Relaxed structures from a DFT study of Y on Al's site in AlN (P63mc)

They can include metastable forms and reference structures, such as a clean host or a free molecule. Learned potentials proposed many of the starting structures, and made any amorphous part.

A periodic cell (Al149N150Y), relaxed in DD-r2SCAN (23.6% exact exchange):
300
Lattice="15.468 0 0 -7.734 13.3956 0 0 0 14.8518" pbc="T T T"
Al -0.003 1.789 -0.001
Al 3.093 1.789 -0.001
Al 9.279 1.783 0
Al -1.546 4.463 -0.001
Al 4.637 4.463 -0.001
Al 0.001 7.144 -0.001
Al 3.089 7.144 -0.001
Al 0.001 12.504 0
Al 3.09 12.504 0
N 9.279 6.867 1.799
N -4.402 9.962 1.799
N 7.493 9.962 1.799
N -0.001 1.79 1.892
N 3.091 1.79 1.892
N 6.187 1.785 1.889
N 9.279 1.777 1.89
N 12.371 1.785 1.889
N 7.708 4.409 1.886
N 10.851 4.409 1.887
N -1.545 4.464 1.892
N 1.545 4.465 1.89
N 4.636 4.464 1.892
N -3.102 7.149 1.891
N 0.001 7.142 1.892
N 3.089 7.142 1.892
N 6.193 7.149 1.891
N -1.487 9.83 1.887
N 1.545 9.826 1.889
N 4.578 9.83 1.886
N -6.189 12.495 1.891
N 0.007 12.507 1.89
N 3.084 12.507 1.889
N -3.059 12.552 1.887
N 6.15 12.552 1.886
Y 9.279 8.93 2.4
Al 1.545 0.895 2.474
Al 4.647 0.914 2.48
Al 7.733 0.893 2.474
Al 10.826 0.893 2.474
Al 13.911 0.914 2.48
Al 0.002 3.574 2.476
Al 3.088 3.574 2.476
Al 6.171 3.554 2.48
Al 9.279 3.558 2.47
Al 12.387 3.554 2.48
Al 1.545 6.247 2.476
Al 7.712 6.175 2.469
Al 10.847 6.175 2.47
Al -1.547 6.251 2.474
Al 4.637 6.251 2.474
Al 0.021 8.927 2.48
Al 3.069 8.927 2.48
Al -3.019 8.95 2.47
Al 6.109 8.95 2.469
Al -1.536 11.617 2.47
Al 1.545 11.61 2.474
Al 4.627 11.617 2.47
Al -4.586 11.666 2.47
Al 7.677 11.666 2.469
N 1.545 0.891 4.367
N 4.639 0.898 4.371
N 7.732 0.894 4.367
N 10.827 0.894 4.366
N 13.92 0.898 4.371
N 0 3.573 4.367
N 3.091 3.573 4.367
N 6.182 3.57 4.371
N 9.279 3.571 4.366
N 12.377 3.57 4.371
N 1.545 6.25 4.367
N 7.735 6.248 4.368
N 10.824 6.248 4.368
N -1.55 6.253 4.367
N 4.641 6.252 4.367
N -3.093 8.934 4.368
N 0.002 8.928 4.371
N 3.088 8.928 4.371
N 6.184 8.934 4.368
N -4.638 11.609 4.368
N -1.548 11.61 4.366
N 1.545 11.609 4.366
N 4.638 11.61 4.366
N 7.729 11.609 4.368
N 9.28 8.931 4.596
Al 9.279 1.785 4.949
Al 0 12.503 4.949
Al 3.091 12.503 4.949
Al 0 1.787 4.952
Al 3.091 1.787 4.952
Al 6.187 1.786 4.955
Al 12.372 1.786 4.955
Al -1.547 4.466 4.952
Al 1.545 4.465 4.952
Al 4.637 4.466 4.952
Al 7.731 4.459 4.955
Al 10.828 4.459 4.955
Al -3.098 7.146 4.953
Al -0.001 7.143 4.952
Al 3.092 7.143 4.952
Al 6.188 7.146 4.953
Al 9.279 7.118 5.016
Al -4.619 9.837 5.016
Al -1.542 9.825 4.955
Al 1.545 9.825 4.955
Al 4.633 9.825 4.955
Al 7.71 9.837 5.016
Al -6.188 12.5 4.953
Al -3.091 12.507 4.955
Al 6.182 12.507 4.955
N -0.001 1.787 6.842
N 3.092 1.787 6.842
N 6.187 1.786 6.844
N 9.279 1.785 6.84
N 12.372 1.786 6.844
N -1.547 4.465 6.842
N 1.545 4.465 6.842
N 4.638 4.465 6.842
N 7.73 4.462 6.846
N 10.828 4.462 6.846
N -3.097 7.146 6.848
N -0.001 7.144 6.842
N 3.091 7.143 6.842
N 6.188 7.146 6.848
N -1.545 9.823 6.846
N 1.545 9.825 6.844
N 4.635 9.823 6.846
N -6.188 12.5 6.848
N -3.093 12.506 6.846
N -0.001 12.503 6.84
N 3.091 12.503 6.84
N 6.184 12.506 6.846
N 9.279 7.118 6.891
N -4.619 9.837 6.891
N 7.71 9.837 6.891
Al 1.545 0.895 7.425
Al 4.639 0.896 7.426
Al 7.733 0.893 7.426
Al 10.825 0.893 7.426
Al 13.919 0.896 7.426
Al -0.001 3.573 7.426
Al 3.091 3.573 7.426
Al 6.183 3.57 7.426
Al 9.279 3.57 7.426
Al 12.375 3.57 7.426
Al 7.727 6.243 7.448
Al 10.832 6.243 7.448
Al -1.547 6.251 7.425
Al 1.545 6.25 7.426
Al 4.637 6.25 7.425
Al -3.084 8.93 7.448
Al 0.001 8.929 7.426
Al 3.089 8.929 7.426
Al 6.175 8.93 7.448
Al 9.279 8.931 7.414
Al -4.637 11.619 7.448
Al -1.546 11.611 7.427
Al 1.545 11.611 7.426
Al 4.637 11.611 7.426
Al 7.728 11.619 7.448
N 1.545 0.897 9.314
N 4.639 0.895 9.316
N 7.733 0.893 9.316
N 10.826 0.893 9.316
N 13.92 0.895 9.316
N -0.001 3.573 9.316
N 3.091 3.573 9.316
N 6.184 3.571 9.315
N 9.279 3.57 9.315
N 12.375 3.571 9.315
N -1.545 6.249 9.314
N 4.635 6.249 9.314
N 7.729 6.248 9.334
N 10.83 6.248 9.334
N 1.545 6.25 9.316
N -3.09 8.929 9.335
N 0 8.929 9.316
N 3.09 8.929 9.316
N 6.181 8.929 9.335
N 9.279 8.931 9.32
N -4.641 11.614 9.335
N -1.546 11.611 9.315
N 1.545 11.61 9.316
N 4.637 11.611 9.315
N 7.731 11.614 9.335
Al -0.001 1.788 9.9
Al 3.092 1.788 9.9
Al 6.186 1.786 9.899
Al 9.279 1.785 9.901
Al 12.373 1.786 9.899
Al -1.547 4.465 9.9
Al 1.545 4.465 9.901
Al 4.637 4.465 9.9
Al 7.732 4.458 9.902
Al 10.827 4.458 9.902
Al -3.088 7.14 9.903
Al 0 7.143 9.9
Al 3.091 7.143 9.9
Al 6.179 7.14 9.903
Al 9.279 7.149 9.908
Al -4.645 9.821 9.908
Al -1.542 9.826 9.902
Al 1.545 9.824 9.899
Al 4.633 9.826 9.902
Al 7.736 9.821 9.908
Al -6.188 12.511 9.904
Al -3.089 12.507 9.902
Al 0 12.503 9.901
Al 3.091 12.503 9.901
Al 6.18 12.507 9.902
N -0.001 1.788 11.79
N 3.092 1.788 11.79
N 6.187 1.785 11.788
N 9.279 1.784 11.791
N 12.372 1.786 11.788
N -1.547 4.465 11.79
N 1.545 4.465 11.791
N 4.637 4.464 11.79
N 7.732 4.456 11.787
N 10.826 4.456 11.787
N -3.086 7.14 11.785
N 0 7.143 11.79
N 3.091 7.143 11.79
N 6.177 7.139 11.785
N 9.279 7.149 11.81
N -4.646 9.821 11.81
N -1.54 9.828 11.787
N 1.545 9.825 11.788
N 4.631 9.828 11.787
N 7.736 9.821 11.81
N -6.188 12.513 11.786
N -3.087 12.507 11.787
N 0 12.504 11.791
N 3.09 12.504 11.791
N 6.178 12.507 11.787
Al 1.545 0.898 12.377
Al 4.64 0.897 12.373
Al 7.732 0.893 12.375
Al 10.826 0.893 12.375
Al 13.919 0.897 12.373
Al -0.001 3.573 12.376
Al 3.092 3.573 12.376
Al 6.183 3.569 12.373
Al 9.279 3.569 12.375
Al 12.376 3.569 12.373
Al -1.544 6.249 12.377
Al 4.634 6.249 12.377
Al 7.721 6.242 12.359
Al 10.837 6.242 12.359
Al 1.545 6.251 12.376
Al -3.082 8.925 12.36
Al 0.002 8.93 12.373
Al 3.088 8.93 12.373
Al 6.172 8.925 12.359
Al 9.279 8.931 12.413
Al -4.64 11.624 12.36
Al -1.545 11.611 12.376
Al 1.545 11.61 12.375
Al 4.636 11.611 12.375
Al 7.731 11.624 12.359
N 7.709 6.231 14.238
N 10.85 6.231 14.238
N -3.066 8.92 14.239
N 6.156 8.92 14.238
N -4.636 11.64 14.239
N 7.727 11.64 14.238
N 1.545 0.9 14.269
N 4.64 0.902 14.261
N 7.732 0.893 14.266
N 10.827 0.893 14.266
N 13.919 0.902 14.261
N 0 3.573 14.267
N 3.091 3.573 14.267
N 6.179 3.567 14.261
N 9.279 3.57 14.267
N 12.38 3.567 14.261
N -1.542 6.248 14.269
N 1.545 6.25 14.267
N 4.633 6.248 14.269
N 0.007 8.927 14.261
N 3.084 8.927 14.261
N -1.546 11.611 14.267
N 1.545 11.609 14.266
N 4.637 11.611 14.267
N 9.279 8.931 14.357
Al 7.724 4.451 14.848
Al 10.834 4.451 14.848
Al -3.092 7.143 14.842
Al 6.182 7.142 14.842
Al 9.279 7.066 14.805
Al -1.532 9.823 14.848
Al 4.623 9.823 14.848
Al -4.574 9.863 14.805
Al 7.665 9.863 14.805
Al -6.189 12.507 14.842
Al -3.087 12.517 14.848
Al 6.178 12.517 14.848
Al 6.185 1.786 14.85
Al 12.373 1.786 14.85
Al 1.545 4.465 14.85
Al 1.545 9.823 14.85

A periodic cell (Al149N150Y), relaxed in r2SCAN:
300
Lattice="15.5355 0 0 -7.7677 13.4541 0 0 0 14.9367" pbc="T T T"
Al -0.003 1.797 0
Al 3.107 1.797 0
Al 6.212 1.794 -0.001
Al 9.32 1.791 0.001
Al 12.427 1.794 -0.001
Al -1.553 4.483 0
Al 1.552 4.485 -0.001
Al 4.658 4.483 0
Al 0.001 7.175 0
Al 3.103 7.175 0
Al 1.552 9.866 -0.001
Al 0.001 12.559 0.001
Al 3.103 12.559 0.001
N 9.32 6.899 1.808
N -4.423 10.005 1.808
N 7.527 10.004 1.808
N -0.001 1.797 1.902
N 3.105 1.797 1.902
N 6.214 1.793 1.899
N 9.32 1.785 1.899
N 12.425 1.793 1.899
N 7.742 4.43 1.896
N 10.898 4.43 1.897
N -1.552 4.484 1.902
N 1.552 4.485 1.9
N 4.656 4.484 1.902
N -3.115 7.179 1.901
N 0.001 7.173 1.902
N 3.103 7.173 1.902
N 6.219 7.179 1.901
N -1.495 9.873 1.897
N 1.552 9.868 1.899
N 4.599 9.873 1.896
N -6.216 12.55 1.901
N -3.073 12.606 1.897
N 0.007 12.562 1.899
N 3.098 12.562 1.899
N 6.177 12.606 1.896
Y 9.32 8.969 2.42
Al 1.552 0.899 2.489
Al 4.668 0.918 2.495
Al 7.767 0.897 2.489
Al 10.873 0.897 2.489
Al 13.972 0.918 2.495
Al 0.002 3.59 2.491
Al 3.102 3.59 2.491
Al 6.199 3.57 2.495
Al 9.32 3.574 2.485
Al 12.441 3.57 2.495
Al 7.745 6.204 2.484
Al 10.895 6.204 2.485
Al -1.553 6.278 2.489
Al 1.552 6.274 2.491
Al 4.658 6.278 2.489
Al -3.033 8.989 2.485
Al 0.021 8.966 2.495
Al 3.083 8.966 2.495
Al 6.137 8.989 2.485
Al -4.608 11.716 2.485
Al -1.543 11.667 2.485
Al 1.552 11.661 2.489
Al 4.647 11.667 2.485
Al 7.712 11.716 2.485
N 1.552 0.895 4.391
N 4.659 0.901 4.395
N 7.765 0.897 4.39
N 10.874 0.898 4.39
N 13.981 0.902 4.395
N 0 3.589 4.391
N 3.104 3.589 4.391
N 6.209 3.586 4.395
N 9.32 3.587 4.39
N 12.431 3.586 4.395
N -1.557 6.28 4.391
N 1.552 6.277 4.391
N 4.661 6.28 4.391
N 7.769 6.275 4.392
N 10.871 6.275 4.392
N -3.107 8.973 4.392
N 0.002 8.967 4.395
N 3.102 8.967 4.395
N 6.211 8.973 4.392
N -4.658 11.66 4.392
N -1.554 11.661 4.39
N 1.552 11.659 4.39
N 4.659 11.661 4.39
N 7.762 11.66 4.392
N 9.32 8.97 4.624
Al 0 1.795 4.981
Al 3.105 1.795 4.981
Al 6.214 1.793 4.984
Al 9.32 1.793 4.979
Al 12.426 1.793 4.984
Al -1.553 4.485 4.981
Al 1.552 4.485 4.981
Al 4.658 4.485 4.981
Al 7.765 4.479 4.984
Al 10.875 4.479 4.984
Al 9.32 7.149 5.045
Al -3.111 7.177 4.982
Al -0.001 7.174 4.981
Al 3.105 7.174 4.981
Al 6.215 7.177 4.982
Al -4.639 9.88 5.045
Al -1.549 9.868 4.984
Al 1.552 9.867 4.984
Al 4.653 9.868 4.984
Al 7.744 9.88 5.045
Al -6.216 12.554 4.982
Al -3.104 12.562 4.984
Al 0 12.558 4.979
Al 3.105 12.558 4.979
Al 6.209 12.562 4.984
N -0.001 1.795 6.88
N 3.105 1.795 6.88
N 6.214 1.793 6.882
N 9.32 1.793 6.878
N 12.426 1.793 6.882
N -1.554 4.485 6.88
N 1.552 4.485 6.88
N 4.658 4.485 6.88
N 7.764 4.482 6.884
N 10.876 4.482 6.884
N 9.32 7.149 6.93
N -3.111 7.177 6.886
N -0.001 7.175 6.88
N 3.105 7.175 6.88
N 6.215 7.177 6.886
N -4.639 9.88 6.93
N -1.551 9.866 6.884
N 1.552 9.868 6.882
N 4.655 9.866 6.884
N 7.743 9.88 6.93
N -6.216 12.555 6.886
N -3.107 12.561 6.884
N -0.001 12.558 6.878
N 3.105 12.558 6.878
N 6.211 12.561 6.884
Al 1.552 0.899 7.469
Al 4.66 0.9 7.47
Al 7.767 0.896 7.469
Al 10.873 0.897 7.469
Al 13.98 0.9 7.47
Al -0.001 3.588 7.47
Al 3.105 3.588 7.47
Al 6.21 3.586 7.47
Al 9.32 3.585 7.47
Al 12.429 3.586 7.47
Al -1.554 6.278 7.469
Al 1.552 6.278 7.47
Al 4.658 6.278 7.469
Al 7.76 6.27 7.491
Al 10.88 6.27 7.491
Al -3.098 8.969 7.491
Al 0.001 8.968 7.47
Al 3.103 8.968 7.47
Al 6.202 8.969 7.491
Al 9.32 8.97 7.457
Al -4.657 11.67 7.491
Al -1.553 11.662 7.47
Al 1.552 11.661 7.469
Al 4.657 11.662 7.47
Al 7.762 11.67 7.491
N 1.552 0.901 9.366
N 4.659 0.899 9.368
N 7.767 0.897 9.368
N 10.873 0.897 9.368
N 13.981 0.899 9.368
N -0.001 3.588 9.368
N 3.105 3.588 9.368
N 6.211 3.587 9.368
N 9.32 3.585 9.367
N 12.429 3.587 9.368
N -1.552 6.277 9.366
N 1.552 6.278 9.368
N 4.656 6.277 9.366
N 7.763 6.275 9.386
N 10.877 6.275 9.387
N -3.104 8.968 9.387
N 0 8.968 9.368
N 3.104 8.968 9.368
N 6.208 8.968 9.387
N 9.32 8.97 9.372
N -4.661 11.665 9.387
N -1.553 11.662 9.368
N 1.552 11.661 9.368
N 4.657 11.662 9.367
N 7.765 11.665 9.387
Al -0.001 1.796 9.958
Al 3.106 1.796 9.958
Al 6.213 1.794 9.957
Al 9.32 1.792 9.958
Al 12.427 1.794 9.957
Al -1.554 4.484 9.958
Al 1.552 4.485 9.958
Al 4.658 4.484 9.958
Al 7.766 4.478 9.959
Al 10.874 4.478 9.959
Al -3.102 7.172 9.961
Al 0 7.175 9.958
Al 3.104 7.175 9.958
Al 6.206 7.172 9.961
Al 9.32 7.18 9.965
Al -4.666 9.864 9.965
Al -1.549 9.869 9.959
Al 1.552 9.867 9.957
Al 4.653 9.869 9.959
Al 7.77 9.864 9.965
Al -6.216 12.565 9.961
Al -3.103 12.561 9.959
Al 0 12.558 9.959
Al 3.104 12.558 9.958
Al 6.207 12.561 9.959
N -0.001 1.796 11.857
N 3.106 1.796 11.857
N 6.214 1.793 11.854
N 9.32 1.792 11.857
N 12.426 1.793 11.854
N -1.553 4.484 11.857
N 1.552 4.485 11.858
N 4.658 4.484 11.857
N 7.766 4.476 11.854
N 10.874 4.476 11.854
N -3.1 7.171 11.852
N 0 7.175 11.857
N 3.104 7.175 11.857
N 6.204 7.171 11.852
N 9.32 7.18 11.876
N -4.666 9.864 11.876
N -1.547 9.871 11.854
N 1.552 9.868 11.854
N 4.651 9.871 11.854
N 7.77 9.864 11.876
N -6.216 12.567 11.852
N -3.101 12.562 11.854
N 0 12.558 11.858
N 3.104 12.558 11.858
N 6.205 12.562 11.854
Al 1.552 0.902 12.449
Al 4.66 0.901 12.445
Al 7.766 0.897 12.447
Al 10.873 0.897 12.447
Al 13.979 0.901 12.445
Al -0.001 3.588 12.448
Al 3.105 3.588 12.448
Al 6.21 3.585 12.445
Al 9.32 3.585 12.447
Al 12.429 3.585 12.445
Al -1.551 6.276 12.449
Al 1.552 6.278 12.448
Al 4.655 6.276 12.449
Al 7.755 6.27 12.431
Al 10.884 6.27 12.431
Al -3.095 8.964 12.431
Al 0.002 8.969 12.445
Al 3.102 8.969 12.445
Al 6.2 8.964 12.431
Al -4.66 11.674 12.431
Al -1.552 11.662 12.447
Al 1.552 11.66 12.447
Al 4.656 11.662 12.447
Al 7.764 11.674 12.431
Al 9.32 8.97 12.483
N 1.552 0.904 14.349
N 4.66 0.906 14.342
N 7.766 0.897 14.346
N 10.874 0.897 14.346
N 13.98 0.906 14.342
N 0 3.589 14.347
N 3.104 3.589 14.347
N 6.206 3.583 14.342
N 9.32 3.586 14.347
N 12.434 3.583 14.342
N -1.549 6.275 14.349
N 1.552 6.277 14.347
N 4.654 6.275 14.349
N 7.743 6.259 14.319
N 10.897 6.259 14.319
N -3.08 8.959 14.319
N 0.006 8.966 14.342
N 3.098 8.966 14.341
N 6.184 8.959 14.319
N -4.657 11.691 14.319
N -1.553 11.661 14.348
N 1.552 11.66 14.346
N 4.657 11.661 14.347
N 7.761 11.691 14.319
N 9.32 8.97 14.434
Al 7.758 4.471 14.934
Al 10.881 4.471 14.934
Al 9.32 7.099 14.891
Al -3.105 7.174 14.927
Al 6.209 7.174 14.927
Al -4.596 9.905 14.891
Al -1.539 9.866 14.934
Al 4.643 9.866 14.934
Al 7.7 9.905 14.891
Al -6.216 12.561 14.927
Al -3.101 12.571 14.934
Al 6.205 12.571 14.934

A periodic cell (Al149N150Y, charge +1, net moment 1 μB), relaxed in HSEsol:
300
Lattice="15.4668 0 0 -7.7334 13.3947 0 0 0 14.8366" pbc="T T T"
N 7.353 10.041 1.747
N 9.286 6.924 1.822
N -4.447 9.927 1.822
N 0.002 1.783 1.89
N 3.096 1.786 1.889
N 6.188 1.784 1.886
N 9.278 1.78 1.887
N 12.368 1.786 1.885
N 7.715 4.42 1.885
N 10.846 4.423 1.886
N -1.542 4.461 1.89
N 1.549 4.463 1.888
N 4.64 4.462 1.889
N -3.093 7.143 1.89
N 0.005 7.141 1.89
N 3.097 7.143 1.89
N 6.201 7.151 1.888
N -1.502 9.826 1.886
N 1.544 9.827 1.885
N 4.582 9.839 1.873
N -6.186 12.485 1.888
N -3.064 12.539 1.885
N 0.004 12.506 1.887
N 3.082 12.508 1.886
N 6.144 12.543 1.873
Y 9.184 8.985 2.333
Al 1.555 0.904 2.472
Al 4.651 0.91 2.477
Al 7.733 0.893 2.471
Al 10.821 0.896 2.471
Al 13.907 0.93 2.478
Al 0.005 3.574 2.472
Al 3.092 3.572 2.472
Al 6.177 3.553 2.477
Al 9.282 3.559 2.469
Al 12.384 3.561 2.476
Al -1.54 6.247 2.472
Al 1.547 6.245 2.472
Al 4.634 6.238 2.472
Al 7.719 6.176 2.479
Al 10.855 6.191 2.476
Al -3.028 8.934 2.476
Al 0.014 8.925 2.476
Al 3.054 8.921 2.478
Al 6.034 8.898 2.507
Al -1.535 11.612 2.469
Al 1.54 11.611 2.471
Al 4.613 11.624 2.474
Al -4.583 11.657 2.479
Al 7.684 11.756 2.507
N 1.547 0.886 4.361
N 4.64 0.895 4.366
N 7.733 0.893 4.362
N 10.828 0.893 4.361
N 13.921 0.891 4.364
N 0.002 3.57 4.361
N 3.093 3.571 4.361
N 6.185 3.57 4.366
N 9.281 3.572 4.362
N 12.377 3.569 4.366
N 1.549 6.249 4.361
N 7.735 6.248 4.367
N 10.827 6.248 4.367
N -1.546 6.25 4.362
N 4.645 6.253 4.361
N -3.091 8.93 4.367
N 0.004 8.927 4.366
N 3.095 8.929 4.364
N 6.187 8.932 4.368
N -4.637 11.608 4.367
N -1.547 11.607 4.362
N 1.547 11.607 4.361
N 4.641 11.607 4.362
N 7.731 11.606 4.368
N 9.27 8.935 4.518
Al 0.002 1.787 4.948
Al 3.095 1.787 4.947
Al 9.279 1.785 4.945
Al -1.544 4.464 4.946
Al 1.547 4.464 4.946
Al 4.64 4.462 4.947
Al 0.001 7.141 4.946
Al 3.093 7.14 4.948
Al 0 12.502 4.945
Al 3.088 12.504 4.947
Al 6.188 1.784 4.95
Al 12.37 1.786 4.95
Al 7.733 4.456 4.953
Al 10.829 4.459 4.951
Al -3.092 7.142 4.952
Al 6.19 7.135 4.962
Al 9.283 7.125 4.991
Al -4.623 9.828 4.991
Al -1.541 9.823 4.951
Al 1.544 9.824 4.95
Al 4.628 9.828 4.964
Al 7.715 9.833 5.022
Al -6.177 12.502 4.962
Al -3.086 12.505 4.953
Al 6.175 12.509 4.964
N 0 1.785 6.835
N 3.092 1.786 6.835
N 6.187 1.785 6.837
N 9.28 1.785 6.833
N 12.373 1.785 6.837
N -1.546 4.464 6.835
N 1.547 4.464 6.834
N 4.639 4.465 6.835
N 7.732 4.464 6.841
N 10.828 4.463 6.84
N -3.095 7.144 6.843
N 0.001 7.143 6.835
N 3.094 7.143 6.835
N 6.189 7.147 6.849
N -1.545 9.822 6.84
N 1.547 9.823 6.837
N 4.639 9.822 6.846
N -6.189 12.498 6.849
N -3.094 12.503 6.841
N 0 12.502 6.833
N 3.093 12.501 6.834
N 6.186 12.502 6.846
N 9.279 7.129 6.872
N -4.628 9.83 6.872
N 7.715 9.833 6.887
Al 1.547 0.897 7.421
Al 4.64 0.895 7.42
Al 7.734 0.892 7.418
Al 10.825 0.894 7.418
Al 13.919 0.899 7.422
Al 0.001 3.573 7.418
Al 3.092 3.572 7.418
Al 6.184 3.57 7.42
Al 9.28 3.569 7.42
Al 12.375 3.571 7.418
Al -1.545 6.249 7.418
Al 1.546 6.249 7.418
Al 4.636 6.248 7.421
Al 7.732 6.243 7.439
Al 10.831 6.244 7.436
Al -3.086 8.928 7.436
Al 0.001 8.928 7.418
Al 3.087 8.927 7.422
Al 9.282 8.928 7.423
Al -4.635 11.613 7.439
Al -1.545 11.609 7.42
Al 1.545 11.609 7.418
Al 4.634 11.611 7.425
Al 6.176 8.927 7.45
Al 7.73 11.618 7.45
N 1.546 0.897 9.307
N 4.638 0.894 9.308
N 7.733 0.893 9.307
N 10.825 0.894 9.307
N 13.919 0.897 9.308
N 0 3.572 9.307
N 3.092 3.572 9.307
N 6.184 3.572 9.308
N 9.279 3.57 9.307
N 12.374 3.572 9.307
N -1.545 6.249 9.306
N 1.546 6.25 9.307
N 4.636 6.249 9.307
N 7.732 6.249 9.326
N 10.826 6.25 9.324
N -3.093 8.93 9.324
N -0.001 8.928 9.307
N 3.089 8.928 9.308
N 6.182 8.93 9.337
N 9.278 8.931 9.324
N -4.64 11.61 9.326
N -1.546 11.61 9.307
N 1.545 11.609 9.307
N 4.635 11.611 9.31
N 7.731 11.611 9.337
Al 0 1.79 9.89
Al 3.094 1.788 9.89
Al 6.187 1.785 9.888
Al 9.278 1.785 9.89
Al 12.37 1.788 9.888
Al -1.546 4.465 9.889
Al 1.546 4.465 9.889
Al 4.637 4.462 9.89
Al 7.732 4.457 9.891
Al 10.826 4.459 9.889
Al -3.088 7.14 9.891
Al 0 7.143 9.889
Al 3.089 7.141 9.89
Al 6.179 7.135 9.892
Al 9.28 7.145 9.902
Al -4.642 9.821 9.902
Al -1.542 9.825 9.889
Al 1.542 9.824 9.888
Al 4.627 9.827 9.89
Al 7.736 9.821 9.907
Al -6.183 12.512 9.892
Al -3.088 12.505 9.891
Al -0.001 12.503 9.89
Al 3.087 12.505 9.89
Al 6.176 12.51 9.89
N -0.001 1.788 11.78
N 3.093 1.788 11.78
N 6.187 1.785 11.777
N 9.277 1.786 11.779
N 12.368 1.788 11.776
N -1.546 4.464 11.779
N 1.546 4.465 11.78
N 4.638 4.463 11.78
N 7.732 4.458 11.778
N 10.825 4.459 11.776
N -3.087 7.14 11.775
N 0 7.143 11.779
N 3.091 7.142 11.78
N 6.177 7.135 11.776
N 9.279 7.149 11.808
N -4.646 9.82 11.808
N -1.543 9.826 11.776
N 1.542 9.825 11.776
N 4.624 9.829 11.776
N 7.733 9.822 11.823
N -6.184 12.513 11.776
N -3.088 12.505 11.778
N -0.002 12.503 11.779
N 3.086 12.505 11.779
N 6.173 12.511 11.776
Al 7.722 6.239 12.348
Al 10.84 6.241 12.348
Al -3.079 8.923 12.348
Al 6.157 8.918 12.327
Al -4.636 11.624 12.348
Al 7.728 11.64 12.327
Al 1.547 0.903 12.362
Al 4.641 0.897 12.358
Al 7.732 0.893 12.36
Al 10.823 0.896 12.359
Al 13.915 0.905 12.355
Al -0.001 3.574 12.361
Al 3.092 3.572 12.361
Al 6.183 3.568 12.358
Al 9.279 3.569 12.361
Al 12.374 3.572 12.358
Al -1.543 6.248 12.362
Al 1.544 6.249 12.361
Al 4.631 6.244 12.362
Al 0 8.928 12.358
Al 3.08 8.928 12.355
Al 9.285 8.927 12.391
Al -1.545 11.61 12.361
Al 1.542 11.61 12.359
Al 4.629 11.615 12.355
N 4.64 0.9 14.247
N 13.916 0.908 14.246
N 6.18 3.568 14.247
N 12.378 3.571 14.247
N 7.712 6.236 14.234
N 10.847 6.237 14.23
N -3.071 8.918 14.23
N 0.003 8.925 14.247
N 3.078 8.925 14.246
N 6.142 8.916 14.217
N -4.638 11.634 14.234
N 4.633 11.612 14.249
N 7.722 11.654 14.217
N 1.546 0.899 14.256
N 7.732 0.893 14.251
N 10.825 0.895 14.251
N 0.001 3.573 14.253
N 3.091 3.572 14.252
N 9.28 3.572 14.253
N -1.542 6.247 14.254
N 1.546 6.248 14.253
N 4.634 6.247 14.256
N -1.548 11.608 14.253
N 1.543 11.608 14.251
N 9.265 8.938 14.365
Al 7.654 9.868 14.664
Al -0.002 1.792 14.831
Al 3.097 1.79 14.832
Al 6.186 1.786 14.832
Al 9.277 1.785 14.834
Al 12.368 1.792 14.83
Al 7.725 4.448 14.831
Al -1.545 4.463 14.833
Al 1.546 4.464 14.833
Al 4.638 4.459 14.832
Al 10.834 4.453 14.833
Al -3.086 7.139 14.83
Al 0.002 7.142 14.833
Al 3.087 7.141 14.831
Al 6.179 7.135 14.819
Al 9.283 7.064 14.794
Al -1.533 9.822 14.833
Al 1.538 9.824 14.83
Al 4.608 9.827 14.812
Al -4.57 9.859 14.793
Al -6.184 12.512 14.819
Al -3.084 12.516 14.831
Al -0.001 12.504 14.834
Al 3.083 12.507 14.831
Al 6.166 12.527 14.812
